Relaxed surfaces of Zr8O2N3 (C2/m)

Miller indices refer to the conventional cell with roughly a = 11.2 Å, b = 6.5 Å, c = 6.5 Å, beta = 125.3°. A slab's termination, or an adsorbate's site, needn't be the most stable one. Unless it was free, the lattice is the bulk crystal's, which may come from another functional.

A (11-1) slab (9 N, 6 O and 24 Zr atoms), relaxed in r2SCAN with the first 13 atoms held:
39
Lattice="6.5022 0 0 0.0579 6.4878 0 0 0 26.5038" pbc="T T F"
Zr 6.497 0.002 12.144
N 1.633 1.593 12.125
Zr 0.082 3.201 12.072
Zr 3.271 3.185 12.106
O 1.662 4.837 12.125
Zr 3.242 6.474 12.178
Zr 1.628 1.571 14.402
Zr 4.88 1.558 14.391
O 3.272 3.21 14.411
Zr 4.916 4.848 14.42
Zr 1.664 4.861 14.432
N 3.301 6.454 14.411
N 6.552 6.454 14.411
O 4.879 1.621 7.336
N 4.913 4.832 7.391
Zr 3.384 6.44 7.553
Zr 3.376 3.249 7.674
Zr 6.474 3.246 7.662
Zr 6.467 6.438 7.671
Zr 1.659 1.619 9.832
Zr 4.891 1.602 9.787
N 6.527 3.225 9.829
Zr 1.677 4.812 9.796
Zr 4.895 4.859 9.812
N 3.288 3.224 9.867
O 0.073 6.458 9.882
O 4.881 1.581 16.67
Zr 3.255 3.236 16.691
Zr 6.515 3.204 16.739
N 4.917 4.813 16.686
Zr 3.311 6.426 16.686
Zr 6.541 6.413 16.694
Zr 1.617 1.635 18.876
Zr 4.914 1.673 18.877
Zr 1.626 4.73 18.927
Zr 4.927 4.765 18.882
N 3.293 3.21 19.079
N 6.502 3.211 19.123
O 6.492 6.44 19.101

A (100) slab (9 N, 6 O and 24 Zr atoms), relaxed in r2SCAN with the first 13 atoms held:
39
Lattice="6.4617 0 0 0 6.4704 0 0 0 26.588" pbc="T T F"
O 3.217 0 12.136
N 6.448 0 12.136
Zr 1.574 1.619 12.113
O 3.217 3.235 12.136
Zr 1.574 4.852 12.113
Zr 4.86 1.619 12.159
Zr 4.86 4.852 12.159
Zr 3.284 0 14.411
Zr 6.428 0 14.428
N 4.825 1.618 14.443
N 4.825 4.853 14.443
Zr 3.222 3.235 14.457
Zr 6.366 3.235 14.475
O 0.013 3.235 7.333
O 0.067 0 7.375
N 3.221 3.235 7.423
Zr 4.845 1.659 7.608
Zr 4.845 4.812 7.608
Zr 1.645 1.657 7.689
Zr 1.645 4.813 7.689
Zr 0.013 0 9.832
Zr 3.224 0 9.805
Zr 0.008 3.235 9.772
Zr 3.235 3.235 9.845
N 1.621 1.612 9.874
N 1.621 4.858 9.874
O 6.409 0 16.73
Zr 4.768 1.622 16.744
N 3.179 3.235 16.734
Zr 4.768 4.848 16.744
Zr 1.617 1.592 16.807
O 6.444 3.235 16.778
Zr 1.617 4.878 16.807
Zr 0.023 0 18.962
Zr 0.067 3.235 18.991
Zr 3.123 3.235 18.97
Zr 3.073 0 19.096
N 1.579 1.632 19.212
N 1.579 4.839 19.212

A (20-1) slab (6 N, 4 O and 16 Zr atoms), relaxed in r2SCAN with the first 13 atoms held:
26
Lattice="6.5022 0 0 -3.2828 5.6127 0 0 0 24.23" pbc="T T F"
N 1.639 0.925 10.143
N -0.003 3.731 10.143
N 3.248 3.731 10.143
Zr -1.617 2.791 11.428
Zr 1.633 2.793 11.445
Zr -3.195 5.562 11.421
Zr -0.006 5.599 11.428
O 3.277 1.85 12.785
O -1.615 4.656 12.785
Zr 1.669 0.909 14.142
Zr 4.921 0.907 14.125
Zr -0.035 3.75 14.149
Zr 3.278 3.713 14.142
O 1.673 2.77 7.744
O -3.27 5.605 7.84
Zr 0.074 1.879 8.759
Zr 1.635 4.601 8.759
Zr 3.17 1.911 8.904
Zr -1.638 4.669 8.884
N -1.599 2.769 15.404
N -3.232 5.583 15.395
N 0.022 5.595 15.404
Zr -0.009 1.792 16.689
Zr 3.381 1.79 16.68
Zr -1.606 4.651 16.655
Zr 1.668 4.716 16.689

A (40-1) slab (12 N, 8 O and 32 Zr atoms), relaxed in r2SCAN with the first 21 atoms held:
52
Lattice="6.4704 0 0 -3.2352 10.7473 0 0 0 26.059" pbc="T T F"
O 0 4.911 10.964
O 3.235 4.911 10.964
N -1.618 10.285 10.964
N 1.618 10.285 10.964
Zr 0 8.831 11.639
Zr 1.619 3.437 11.69
Zr 4.852 3.437 11.69
Zr 3.235 8.907 11.654
N 0 1.993 12.351
Zr 1.619 0.549 13.012
Zr 4.852 0.549 13.012
Zr 0 5.826 13.047
Zr 3.235 5.902 13.063
N 1.618 4.449 13.738
N 4.853 4.449 13.738
O 0 9.822 13.738
O 3.235 9.822 13.738
Zr 0 2.995 14.412
Zr 3.235 3.071 14.428
Zr -1.617 8.348 14.464
Zr 1.617 8.348 14.464
Zr 3.235 6.603 7.555
Zr 0 6.783 7.725
N 1.617 5.279 8.05
N 4.853 5.279 8.05
O 3.235 10.561 8.448
O 0 10.667 8.425
Zr -1.578 9.387 8.845
Zr 1.578 9.387 8.845
Zr 0 4.082 8.934
Zr 3.235 4.015 8.979
N 0 7.896 9.589
Zr -1.65 6.404 10.209
Zr 1.65 6.404 10.209
Zr 3.235 0.93 10.281
Zr 0 1.007 10.287
N 3.235 6.885 15.155
Zr 3.235 0.071 15.795
Zr 1.65 5.406 15.809
Zr 4.821 5.406 15.809
Zr 0 0.077 15.851
N -1.611 9.35 16.462
N 1.611 9.35 16.462
O 0 4.045 16.606
O 3.235 4.05 16.6
Zr 1.649 2.519 17.086
Zr 4.821 2.519 17.086
Zr 3.235 7.982 17.124
Zr 0 8.041 17.287
N 3.235 1.232 17.94
Zr -1.558 10.468 18.362
Zr 1.558 10.468 18.362
